Computed properties of Ag5InO4 (P2/m)

Ag5InO4 was built from Li5InO4 (P2/m; itself a constructed crystal) by replacing Li by Ag.

How was it computed?
The geometry is from r2SCAN (our DFT code, 500 eV cutoff) under symmetry constraints. Values from PBEsol (our DFT code) and the machine-learned potential SevenNet-l3i5 follow a separate relaxation.

Computing times, on virtual CPUs of a shared AMD EPYC server
Method | k-points | One run
r2SCAN (our DFT code) | 6×9×5 | 98 s on 1 CPU
r2SCAN (VASP) | 6×9×5 | not given
PBEsol (our DFT code) | 6×9×5 | 65 s on 1 CPU
mBEEF (VASP) | 6×9×5 | not given
r2SCAN+rVV10 (our DFT code) | 6×9×5 | 64 s on 1 CPU
HSE06 (VASP) | 3×5×3 | not given
SevenNet-l3i5 | n/a | under 1 s on 1 CPU
One run is the wall time to compute the 10-atom cell from scratch, at fixed geometry with those k-points, plus any analysis of its bands, orbitals and charges, which differs between methods.

The cell's proportions changed by 56% as it relaxed. A machine-learned potential finds that this structure, once disturbed, distorts and gains at least 14 meV per atom. The density of states is a broadened average over interpolated bands, and can be 20% or more from the value at the Fermi level itself.

Where are the atoms?
data_Ag5InO4
_symmetry_space_group_name_H-M 'P2/m'
_symmetry_Int_Tables_number 10
_cell_length_a 5.463
_cell_length_b 3.205
_cell_length_c 7.931
_cell_angle_alpha 90
_cell_angle_beta 92.08
_cell_angle_gamma 90
loop_
_atom_site_label
_atom_site_fract_x
_atom_site_fract_y
_atom_site_fract_z
Ag1 0 0 0
Ag2 0.3365 0 0.6329
Ag3 0.1642 0.5 0.3626
O1 0.3323 0 0.1456
O2 0.8083 0.5 0.1777
In1 0.5 0.5 0

What does the calculation predict?
Property | r2SCAN | PBEsol | SevenNet-l3i5
Formation energy (eV/atom) | −0.478 | −0.365 | −0.399
Volume per atom (Å³) | 13.88 | 13.56 | 14.73
Bulk modulus (GPa) | n/a | n/a | 95
Density of states at E_F (states/eV per atom) | 0.37 | 0.40 | n/a
Highest phonon at Γ (cm⁻¹) | n/a | 456 | 468

It has no band gap in r2SCAN, and the states at the Fermi level are mainly O p and Ag d.

What is known of its stability?
At 0 K, PBEsol finds it unstable, with imaginary vibration at the zone centre (down to 137i cm⁻¹).